Relaxed structures from a DFT study of a Ga dangling bond (backed by two As and one O) near the interface of Al2O3 on cation-terminated In0.5Ga0.5As(001)

They can include metastable forms and reference structures, such as a clean host or a free molecule. Learned potentials proposed many of the starting structures, and made any amorphous part.

A reaction's end (Al58As48Ga28H3In28O98, charge +1), relaxed in HSE06:
263
Lattice="11.849 0 0 0 11.7451 0 0.4268 0.5867 31.418" pbc="T T T"
In 6.523 5.633 0.031
In 0.501 0.098 0.076
Ga 9.096 3.131 0.089
O 7.882 10.583 0.132
Ga 2.674 3.308 0.236
In 11.432 6.608 0.282
In 6.156 0.052 0.465
Ga 8.983 9.269 0.847
Ga 2.935 9.163 0.85
As 4.403 4.735 1.521
As 7.659 1.81 1.661
As 10.271 4.708 1.659
As 1.697 1.673 1.83
As 1.557 7.474 1.83
As 7.542 7.466 1.752
As 10.566 10.776 1.88
As 4.447 10.627 2.01
In 0.067 3.227 3.115
In 5.946 3.272 3.076
Ga 9.043 0.375 3.217
Ga 3.123 6.09 3.181
Ga 8.906 6.081 3.239
In 6.022 8.968 3.285
In 0.103 9.124 3.314
Ga 3.032 0.356 3.39
As 1.702 4.647 4.629
As 7.652 10.553 4.621
As 4.484 1.812 4.717
As 10.333 1.852 4.707
As 7.535 4.644 4.686
As 4.355 7.603 4.727
As 10.319 7.586 4.672
As 1.701 10.562 4.786
In 6.059 0.262 6.121
In 11.912 0.329 6.147
Ga 3.058 3.235 6.148
In 0.118 6.144 6.103
Ga 8.98 9.094 6.122
Ga 8.943 3.251 6.165
In 5.997 6.153 6.156
Ga 3.049 9.098 6.214
As 1.683 1.775 7.62
As 7.603 1.762 7.625
As 4.405 4.699 7.633
As 10.345 4.709 7.604
As 1.665 7.622 7.631
As 7.596 7.648 7.605
As 4.44 10.581 7.626
As 10.33 10.575 7.602
Ga 8.985 6.187 9.047
Ga 3.052 0.302 9.069
Ga 8.982 0.307 9.064
In 6.007 3.234 9.084
In 11.927 3.237 9.08
Ga 3.043 6.166 9.074
In 6.006 9.102 9.091
In 11.914 9.108 9.068
As 1.656 4.736 10.544
As 7.617 4.729 10.534
As 1.655 10.588 10.532
As 7.605 10.599 10.524
As 4.404 1.779 10.553
As 10.349 1.759 10.566
As 4.416 7.61 10.556
As 10.344 7.624 10.551
Ga 3.001 9.078 11.947
Ga 8.964 9.121 11.944
In 6.045 0.341 11.991
Ga 3.02 3.268 11.97
Ga 8.995 3.279 11.986
In 6.04 6.176 12.037
In 11.942 0.3 12.051
In 11.94 6.183 12.053
As 4.385 10.565 13.333
As 7.641 1.835 13.47
As 1.642 1.872 13.482
As 4.412 4.688 13.468
As 10.353 4.706 13.539
As 1.658 7.68 13.535
As 7.624 7.715 13.475
As 10.32 10.516 13.461
Ga 3.075 0.327 14.736
In 5.916 3.141 14.942
Ga 3.034 6.145 14.911
Ga 9.057 6.303 14.916
In 5.971 9.207 14.86
Ga 8.955 12.014 14.852
In 11.804 9.038 15.037
In 11.94 3.3 15.094
As 7.428 4.941 16.222
As 1.61 10.735 16.187
As 4.45 7.649 16.331
As 7.454 10.773 16.32
As 4.507 1.477 16.366
As 10.461 1.501 16.424
As 1.782 4.736 16.507
As 10.4 7.492 16.667
H 8.379 4.224 17.154
Ga 2.869 9.098 17.408
Ga 8.768 9.132 17.515
Ga 3.08 2.929 17.655
In 6.265 6.603 17.844
In 0.514 0.451 18.052
Ga 9.177 2.368 18.212
O 1.526 8.024 18.166
In 0.524 6.204 18.326
In 6.079 12.079 18.309
O 7.389 8.201 18.42
O 1.628 2.139 18.599
O 7.904 1.334 19.021
O 4.357 3.328 18.96
H 9.486 3.69 18.954
O 2.828 10.035 19.101
O 8.786 10.17 19.135
O 3.403 6.014 19.521
O 4.356 0.693 19.606
Al 1.387 8.982 19.619
O 5.758 10.259 19.697
O 0.733 4.625 19.771
Al 4.605 4.826 19.813
O 6.086 5.839 19.784
Al 7.266 9.315 19.802
O 11.557 9.367 19.889
O 11.63 11.808 19.933
Al 1.173 2.961 20.095
Al 10.221 10.641 20.16
Al 4.061 10.786 20.171
O 11.818 6.962 20.462
Al 4.41 2.234 20.598
Al 8.022 1.433 20.844
O 11.472 2.508 20.818
O 6.308 2.184 20.908
Al 3.133 6.797 21.012
O 2.313 8.309 20.959
O 2.632 2.932 21.098
O 9.599 0.473 21.169
O 7.226 8.202 21.212
Al 0.478 5.515 21.259
O 4.797 4.005 21.388
Al 6.236 6.703 21.374
Al 11.045 8.337 21.358
O 9.615 9.515 21.412
O 8.599 3.076 21.514
Al 11.44 0.86 21.678
O 3.219 10.607 21.807
Al 6.73 3.667 21.929
Al 10.321 3.284 21.969
O 2.147 5.649 21.991
O 4.588 6.909 21.99
O 7.364 11.896 21.978
O 4.335 1.169 22.182
O 10.987 4.906 22.248
O 1.283 0.923 22.392
O 6.965 5.419 22.357
Al 3.091 4.075 22.454
O 9.939 7.378 22.478
Al 8.534 8.53 22.512
O 0.382 9.024 22.545
Al 2.195 9.232 22.482
Al 6.002 1.055 22.663
Al 2.896 12.085 22.84
Al 9.024 11.468 22.851
O 10.909 11.411 23.039
O 11.044 2.284 23.244
O 6.556 2.664 23.369
Al 10.31 6.029 23.519
O 1.634 3.737 23.617
O 2.926 8.085 23.637
O 4.191 4.742 23.701
O 8.597 9.933 23.681
Al 1.087 2.046 23.81
Al 3.843 6.546 23.823
O 7.64 7.665 23.838
Al 11.852 10.2 23.834
O 8.878 1.147 23.973
Al 7.306 5.968 24.051
O 1.839 10.32 24.066
O 8.98 5.159 24.245
O 2.83 1.273 24.372
O 6.203 12.19 24.412
O 11.791 6.348 24.453
Al 7.371 1.757 24.622
Al 1.218 5.098 24.743
O 5.32 6.795 24.742
Al 10.343 1.671 24.932
Al 8.211 8.916 25.111
Al 2.445 8.964 25.1
O 12.122 1.45 25.245
O 6.827 4.763 25.246
Al 5.066 4.644 25.255
O 2.667 5.928 25.254
O 11.063 9.54 25.251
O 6.392 9.531 25.404
O 9.513 7.543 25.552
Al 8.568 4.132 25.727
Al 11.442 7.758 25.718
O 10.275 3.355 25.791
Al 3.727 1.455 25.904
Al 5.434 8.145 25.906
Al 6.115 11.206 25.892
O 4.65 3.022 25.975
O 7.875 2.509 26.071
O 1.286 8.303 26.212
O 3.767 8.747 26.215
O 9.782 0.491 26.297
O 1.067 4.299 26.32
O 4.611 11.803 26.561
O 8.631 9.684 26.695
Al 10.321 10.496 26.71
Al 0.769 1.045 26.854
O 4.559 5.354 26.91
Al 2.65 5.1 27.031
O 2.423 1.483 27.133
Al 11.452 3.662 27.104
Al 9.409 6.646 27.066
O 11.172 6.564 27.065
O 6.608 7.458 27.088
O 12.129 11.171 27.067
O 6.984 12.048 27.227
O 8.746 5.042 27.262
Al 8.493 1.281 27.394
Al 2.636 8.09 27.6
Al 4.879 3.664 27.745
O 11.578 2.064 27.88
O 1.95 6.45 27.987
Al 7.664 8.829 28.04
Al 5.627 6.328 28.135
O 3.13 3.807 28.215
O 10.856 9.451 28.218
O 4.199 7.556 28.403
O 6.093 9.694 28.44
Al 5.444 12.12 28.37
O 4.937 2.097 28.479
O 8.79 2.674 28.542
O 6.284 4.616 28.481
Al 12.142 6.202 28.461
O 8.896 7.463 28.473
Al 0.4 10.408 28.62
Al 8.023 4.224 28.732
O 11.779 4.492 28.694
O 1.997 9.525 28.682
Al 3.107 1.955 28.768
O 9.266 12.064 28.847
Al 10.616 1.384 29.248
O 3.742 11.905 29.152
Al 5.222 8.559 29.427
Al 10.021 8.474 29.463
O 8.472 9.507 29.512
O 11.472 7.187 29.688
O 11.795 11.759 29.727
O 6.202 7.106 29.755
Al 3.057 10.472 29.758
Al 8.092 11.158 29.789
O 6.537 12.025 29.844
O 1.74 2.126 29.923
Al 0.655 3.528 30.029
O 8.324 4.752 30.448
O 10.904 2.674 30.568
O 4.204 9.374 30.579
H 4.148 3.251 30.685
O 1.503 4.641 31.072
O 10.463 8.793 31.188
O 2.169 10.774 31.242

A reaction's end (Al58As48Ga28H3In28O98, charge +1), relaxed in HSE06:
263
Lattice="11.849 0 0 0 11.7451 0 0.4268 0.5867 31.418" pbc="T T T"
In 6.516 5.638 0.029
In 0.501 0.1 0.077
Ga 9.089 3.13 0.082
O 7.882 10.587 0.128
Ga 2.671 3.304 0.239
In 11.421 6.611 0.278
In 6.151 0.049 0.464
Ga 2.932 9.162 0.849
Ga 8.976 9.27 0.847
As 4.404 4.728 1.527
As 7.659 1.805 1.663
As 10.27 4.702 1.658
As 1.697 1.668 1.837
As 1.554 7.469 1.827
As 7.542 7.46 1.759
As 10.567 10.769 1.884
As 4.447 10.619 2.015
In 0.064 3.22 3.121
In 5.948 3.263 3.084
Ga 9.042 0.365 3.223
Ga 3.119 6.082 3.185
Ga 8.906 6.069 3.246
In 6.02 8.959 3.295
In 0.102 9.114 3.32
Ga 3.031 0.344 3.398
As 1.704 4.635 4.636
As 7.655 10.54 4.631
As 4.488 1.798 4.725
As 10.335 1.838 4.718
As 7.54 4.627 4.701
As 4.356 7.588 4.738
As 10.323 7.571 4.681
As 1.703 10.547 4.799
In 6.06 0.246 6.133
In 0.12 6.128 6.117
Ga 8.982 9.075 6.133
In 11.911 0.312 6.163
Ga 3.059 3.219 6.157
Ga 8.946 3.227 6.186
In 5.998 6.136 6.17
Ga 3.05 9.08 6.23
As 1.688 1.757 7.634
As 4.409 4.676 7.648
As 10.352 4.689 7.623
As 7.601 7.629 7.622
As 10.333 10.55 7.618
As 4.447 10.559 7.644
As 7.609 1.727 7.651
As 1.669 7.599 7.652
Ga 3.057 0.281 9.083
Ga 8.982 0.261 9.098
In 6.013 3.21 9.099
In 11.932 3.214 9.101
Ga 3.05 6.141 9.096
Ga 8.989 6.165 9.068
In 6.014 9.08 9.114
In 11.914 9.083 9.089
As 7.623 4.704 10.55
As 1.663 10.56 10.547
As 4.416 1.748 10.571
As 10.353 1.726 10.58
As 1.666 4.708 10.571
As 4.428 7.581 10.579
As 10.347 7.6 10.582
As 7.617 10.54 10.583
In 6.048 0.308 12.02
Ga 3.037 3.236 11.992
Ga 8.993 3.24 11.998
Ga 8.966 9.048 12.03
Ga 3.01 9.052 11.966
In 11.943 0.264 12.063
In 6.057 6.152 12.065
In 11.951 6.164 12.079
As 4.399 10.52 13.362
As 1.656 1.827 13.486
As 7.633 1.82 13.491
As 4.424 4.67 13.489
As 10.367 4.658 13.543
As 10.33 10.494 13.503
As 7.654 7.591 13.59
As 1.67 7.661 13.562
Ga 3.074 0.284 14.749
Ga 8.984 0.285 14.873
Ga 3.061 6.134 14.934
In 5.997 9.16 14.884
In 5.949 3.176 14.985
In 11.96 3.266 15.08
Ga 9.071 6.107 15.059
In 11.809 9.001 15.072
As 1.604 10.718 16.216
As 4.497 1.477 16.347
As 7.467 10.767 16.32
As 4.503 7.597 16.371
As 10.45 1.566 16.486
As 7.605 4.593 16.53
As 1.786 4.722 16.5
As 10.406 7.449 16.707
Ga 2.905 9.081 17.426
Ga 8.773 9.118 17.518
Ga 8.617 2.608 17.652
Ga 3.082 2.926 17.652
In 6.363 6.495 17.838
In 0.496 0.467 18.078
O 1.544 8.024 18.168
In 0.557 6.205 18.325
In 6.032 12.084 18.282
O 7.391 8.175 18.408
O 1.631 2.144 18.605
O 7.835 1.516 18.901
O 4.349 3.345 18.96
H 9.587 4.455 18.993
H 10.202 4.039 19.122
O 2.822 10.045 19.101
O 8.767 10.182 19.126
O 3.386 6.029 19.529
O 4.344 0.706 19.609
Al 1.373 8.993 19.612
O 5.741 10.263 19.672
O 0.738 4.634 19.778
Al 4.59 4.844 19.816
O 6.079 5.841 19.804
Al 7.246 9.314 19.776
O 11.526 9.355 19.843
O 11.68 11.78 19.97
Al 1.184 2.971 20.099
Al 10.216 10.655 20.144
Al 4.05 10.797 20.171
O 11.833 6.976 20.467
Al 4.41 2.254 20.592
Al 8.041 1.491 20.753
O 11.475 2.523 20.806
O 6.311 2.218 20.884
Al 3.126 6.822 21.017
O 2.307 8.335 20.956
O 9.597 0.502 21.104
O 2.635 2.947 21.104
O 7.217 8.221 21.2
Al 0.487 5.531 21.265
Al 11.037 8.351 21.341
O 4.791 4.024 21.391
Al 6.227 6.724 21.379
O 9.614 9.54 21.405
O 8.613 3.118 21.452
Al 11.448 0.87 21.653
O 3.22 10.631 21.81
Al 6.726 3.697 21.909
O 7.377 11.936 21.91
Al 10.326 3.299 21.96
O 2.15 5.669 21.999
O 4.582 6.933 21.993
O 4.348 1.195 22.174
O 10.986 4.923 22.241
O 1.284 0.945 22.386
O 6.963 5.442 22.357
Al 3.094 4.093 22.458
O 9.929 7.395 22.462
Al 8.527 8.554 22.497
O 0.372 9.054 22.52
Al 2.187 9.258 22.48
Al 6.024 1.083 22.624
Al 9.013 11.493 22.804
Al 2.904 12.12 22.826
O 10.896 11.433 23.004
O 11.045 2.309 23.239
O 6.575 2.688 23.345
Al 10.305 6.048 23.507
O 1.631 3.756 23.614
O 2.913 8.106 23.634
O 4.189 4.763 23.704
O 8.58 9.964 23.659
Al 1.081 2.066 23.802
Al 3.834 6.568 23.825
O 7.636 7.687 23.827
Al 11.835 10.224 23.813
O 8.883 1.166 23.941
Al 7.306 5.988 24.049
O 1.819 10.334 24.062
O 8.979 5.177 24.239
O 6.219 0.459 24.378
O 2.83 1.298 24.36
O 11.785 6.368 24.443
Al 7.38 1.773 24.596
Al 1.211 5.117 24.738
O 5.312 6.817 24.743
Al 10.338 1.687 24.919
Al 8.203 8.943 25.094
Al 2.43 8.984 25.097
O 12.117 1.457 25.233
O 6.826 4.786 25.244
O 11.052 9.561 25.234
Al 5.065 4.667 25.254
O 2.658 5.948 25.252
O 6.386 9.551 25.396
O 9.506 7.563 25.543
Al 8.565 4.147 25.721
Al 11.433 7.777 25.711
O 10.272 3.369 25.786
Al 3.725 1.476 25.893
Al 5.426 8.168 25.905
Al 6.116 11.232 25.867
O 7.875 2.522 26.049
O 4.649 3.041 25.969
O 1.274 8.32 26.212
O 3.755 8.765 26.211
O 9.775 0.507 26.282
O 1.061 4.314 26.314
O 4.612 11.824 26.538
O 8.625 9.703 26.683
Al 10.314 10.513 26.698
Al 0.767 1.056 26.842
O 4.551 5.37 26.908
Al 2.644 5.113 27.027
O 2.42 1.494 27.123
Al 11.448 3.672 27.1
O 11.164 6.577 27.056
Al 9.401 6.662 27.056
O 6.599 7.477 27.085
O 12.121 11.184 27.06
O 6.981 12.062 27.216
O 8.739 5.058 27.255
Al 8.488 1.299 27.383
Al 2.63 8.102 27.595
Al 4.873 3.676 27.741
O 11.576 2.072 27.873
O 1.944 6.463 27.982
Al 7.658 8.848 28.029
Al 5.62 6.344 28.131
O 3.124 3.817 28.209
O 10.851 9.46 28.206
O 4.194 7.571 28.398
O 6.087 9.711 28.436
Al 5.445 12.128 28.36
O 4.933 2.106 28.471
O 8.763 2.69 28.526
O 6.274 4.633 28.478
Al 12.134 6.213 28.452
O 8.887 7.478 28.463
Al 0.398 10.412 28.609
Al 8.012 4.24 28.725
O 11.777 4.501 28.69
O 1.993 9.535 28.679
Al 3.104 1.961 28.759
O 9.268 12.081 28.84
O 3.741 11.91 29.139
Al 10.631 1.379 29.244
Al 5.219 8.571 29.423
Al 10.014 8.485 29.454
O 8.47 9.524 29.5
O 11.465 7.196 29.682
O 11.799 11.758 29.725
O 6.195 7.117 29.755
Al 3.055 10.481 29.755
Al 8.095 11.175 29.784
O 6.538 12.038 29.839
O 1.736 2.128 29.916
Al 0.654 3.533 30.024
O 8.318 4.759 30.445
O 10.9 2.675 30.558
O 4.202 9.383 30.576
H 4.145 3.246 30.688
O 1.501 4.638 31.076
O 10.451 8.796 31.183
O 2.172 10.782 31.242

A reaction's end (Al58As48Ga28H3In28O98, charge +1), relaxed in r2SCAN:
263
Lattice="11.849 0 0 0 11.7451 0 0.4268 0.5867 31.418" pbc="T T T"
In 6.552 5.63 0.025
In 0.481 0.109 0.066
Ga 9.117 3.135 0.109
O 7.903 10.599 0.138
Ga 2.682 3.317 0.241
In 11.457 6.609 0.282
In 6.158 0.068 0.459
Ga 2.934 9.174 0.868
Ga 9.003 9.282 0.856
As 4.403 4.753 1.513
As 7.668 1.82 1.663
As 10.278 4.72 1.666
As 7.557 7.479 1.744
As 1.702 1.676 1.825
As 1.57 7.476 1.839
As 10.571 10.792 1.891
As 4.446 10.644 2.008
In 0.077 3.233 3.115
In 5.944 3.284 3.071
Ga 9.045 0.382 3.224
Ga 3.132 6.095 3.188
Ga 8.908 6.091 3.24
In 6.027 8.978 3.277
In 0.108 9.129 3.317
Ga 3.032 0.366 3.391
As 1.714 4.653 4.632
As 7.659 10.559 4.621
As 4.484 1.82 4.716
As 10.333 1.862 4.709
As 7.541 4.651 4.684
As 4.359 7.614 4.726
As 10.318 7.593 4.673
As 1.711 10.568 4.788
In 6.061 0.269 6.12
In 11.915 0.336 6.147
In 0.121 6.15 6.104
Ga 8.983 9.1 6.122
Ga 3.063 3.241 6.151
Ga 8.945 3.259 6.165
In 6.001 6.161 6.156
Ga 3.054 9.106 6.215
As 1.692 1.781 7.621
As 7.611 1.767 7.624
As 4.405 4.705 7.633
As 10.344 4.715 7.604
As 1.674 7.628 7.63
As 7.604 7.655 7.606
As 4.439 10.587 7.629
As 10.329 10.58 7.602
Ga 8.989 6.193 9.048
Ga 3.055 0.308 9.07
Ga 8.984 0.312 9.063
In 6.011 3.239 9.084
In 11.929 3.241 9.081
Ga 3.046 6.171 9.073
In 6.01 9.107 9.093
In 11.916 9.111 9.068
As 1.663 4.741 10.542
As 7.626 4.735 10.534
As 1.661 10.592 10.531
As 7.615 10.602 10.524
As 4.404 1.784 10.553
As 10.347 1.762 10.566
As 4.414 7.612 10.555
As 10.343 7.626 10.552
Ga 3.002 9.081 11.944
Ga 8.968 9.124 11.946
In 6.049 0.345 11.991
Ga 3.022 3.273 11.967
Ga 8.999 3.284 11.986
In 6.043 6.179 12.038
In 11.943 0.301 12.051
In 11.942 6.183 12.056
As 4.385 10.564 13.327
As 7.649 1.84 13.469
As 1.647 1.878 13.475
As 4.41 4.69 13.468
As 10.353 4.704 13.545
As 1.664 7.683 13.533
As 7.632 7.716 13.477
As 10.318 10.517 13.464
Ga 3.075 0.329 14.72
Ga 8.959 0.277 14.852
In 5.914 3.137 14.942
Ga 3.035 6.149 14.909
Ga 9.057 6.3 14.919
In 5.973 9.208 14.861
In 11.802 9.03 15.041
In 11.942 3.293 15.104
As 7.431 4.935 16.222
As 1.618 10.735 16.171
As 4.448 7.65 16.333
As 7.458 10.783 16.314
As 4.496 1.47 16.358
As 10.466 1.488 16.434
As 1.789 4.742 16.504
As 10.389 7.492 16.676
H 8.38 4.2 17.145
Ga 2.87 9.105 17.399
Ga 8.766 9.146 17.513
Ga 3.081 2.932 17.641
In 6.268 6.605 17.842
In 0.536 0.429 18.062
Ga 9.196 2.384 18.21
O 1.526 8.03 18.154
In 6.077 0.346 18.308
In 0.519 6.206 18.324
O 7.391 8.21 18.42
O 1.631 2.14 18.591
O 4.361 3.331 18.947
O 7.914 1.351 19.011
H 9.524 3.69 18.965
O 2.808 10.053 19.093
O 8.776 10.191 19.135
O 3.406 6.024 19.507
O 4.339 0.699 19.601
Al 1.375 8.987 19.609
O 5.744 10.258 19.694
O 0.741 4.629 19.77
Al 4.609 4.832 19.798
O 6.096 5.84 19.789
Al 7.26 9.326 19.803
O 11.536 9.363 19.867
O 11.649 11.805 19.954
Al 1.169 2.96 20.087
Al 10.216 10.653 20.155
Al 4.049 10.789 20.166
O 11.819 6.969 20.467
Al 4.403 2.238 20.59
Al 8.021 1.439 20.834
O 11.467 2.514 20.812
O 6.304 2.184 20.9
Al 3.135 6.805 21.002
O 2.306 8.315 20.951
O 2.628 2.932 21.091
O 9.6 0.484 21.166
O 7.225 8.214 21.214
Al 0.483 5.519 21.26
O 4.793 4.013 21.378
Al 6.237 6.712 21.376
Al 11.035 8.344 21.354
O 9.611 9.535 21.42
O 8.592 3.084 21.514
Al 11.44 0.869 21.683
O 3.218 10.606 21.807
Al 6.726 3.675 21.924
Al 10.317 3.293 21.966
O 2.154 5.654 21.988
O 4.586 6.917 21.989
O 7.358 11.891 21.965
O 4.326 1.177 22.178
O 10.988 4.912 22.246
O 1.282 0.925 22.393
Al 3.093 4.073 22.448
O 6.959 5.426 22.362
O 9.934 7.387 22.479
Al 8.529 8.542 22.516
O 0.375 9.039 22.538
Al 2.191 9.233 22.481
Al 5.995 1.056 22.655
Al 2.895 12.083 22.841
Al 9.014 11.473 22.852
O 10.898 11.425 23.057
O 11.043 2.287 23.238
O 6.542 2.672 23.368
Al 10.307 6.032 23.516
O 1.632 3.74 23.612
O 2.919 8.087 23.642
O 4.193 4.734 23.7
O 8.591 9.944 23.694
Al 1.091 2.048 23.814
Al 3.841 6.545 23.821
O 7.639 7.669 23.84
Al 11.846 10.209 23.84
O 8.859 1.162 23.966
Al 7.293 5.973 24.057
O 1.836 10.328 24.072
O 8.977 5.158 24.241
O 2.83 1.277 24.371
O 11.791 6.352 24.449
O 6.189 12.19 24.404
Al 7.35 1.766 24.63
Al 1.216 5.097 24.744
O 5.325 6.791 24.735
Al 10.343 1.659 24.915
Al 8.205 8.914 25.117
Al 2.443 8.971 25.109
O 12.123 1.437 25.243
Al 5.069 4.623 25.252
O 6.829 4.757 25.252
O 2.668 5.927 25.257
O 11.054 9.535 25.252
O 6.386 9.522 25.397
O 9.507 7.537 25.557
Al 8.569 4.125 25.719
Al 11.441 7.756 25.721
O 10.272 3.343 25.779
Al 3.724 1.44 25.903
Al 5.432 8.137 25.905
Al 6.102 11.196 25.877
O 4.661 3.001 25.973
O 7.861 2.507 26.09
O 1.283 8.301 26.219
O 3.767 8.737 26.225
O 1.069 4.286 26.319
O 9.776 12.222 26.278
O 4.594 11.775 26.556
O 8.621 9.676 26.709
Al 10.313 10.488 26.716
Al 0.766 1.033 26.857
O 4.567 5.34 26.91
Al 2.654 5.088 27.035
O 2.422 1.475 27.136
Al 11.447 3.653 27.099
Al 9.41 6.632 27.069
O 11.175 6.551 27.063
O 6.607 7.447 27.086
O 12.125 11.157 27.071
O 6.973 12.033 27.214
O 8.761 5.019 27.264
Al 8.488 1.252 27.381
Al 2.631 8.08 27.611
Al 4.893 3.644 27.748
O 11.571 2.055 27.875
O 1.949 6.437 27.991
Al 5.633 6.312 28.138
Al 7.655 8.813 28.05
O 3.139 3.794 28.219
O 10.845 9.435 28.223
O 4.196 7.54 28.416
O 6.077 9.691 28.439
Al 5.439 12.083 28.37
O 4.945 2.071 28.476
O 6.303 4.593 28.482
Al 12.139 6.191 28.465
O 8.892 7.444 28.478
O 8.844 2.641 28.554
Al 12.233 10.403 28.634
Al 8.049 4.198 28.733
O 11.774 4.48 28.694
O 1.983 9.509 28.697
Al 3.11 1.939 28.771
O 9.26 12.023 28.821
Al 10.568 1.408 29.236
O 3.735 11.888 29.159
Al 5.215 8.55 29.44
Al 10.015 8.459 29.474
O 8.454 9.479 29.537
O 6.217 7.103 29.748
O 11.457 7.171 29.691
O 11.767 11.765 29.726
Al 3.043 10.459 29.773
Al 8.099 11.14 29.799
O 6.542 12.007 29.839
O 1.744 2.124 29.925
Al 0.658 3.527 30.032
O 8.352 4.74 30.442
O 10.912 2.67 30.581
O 4.2 9.368 30.594
H 4.152 3.259 30.692
O 1.508 4.653 31.068
O 10.487 8.813 31.189
O 2.152 10.769 31.255
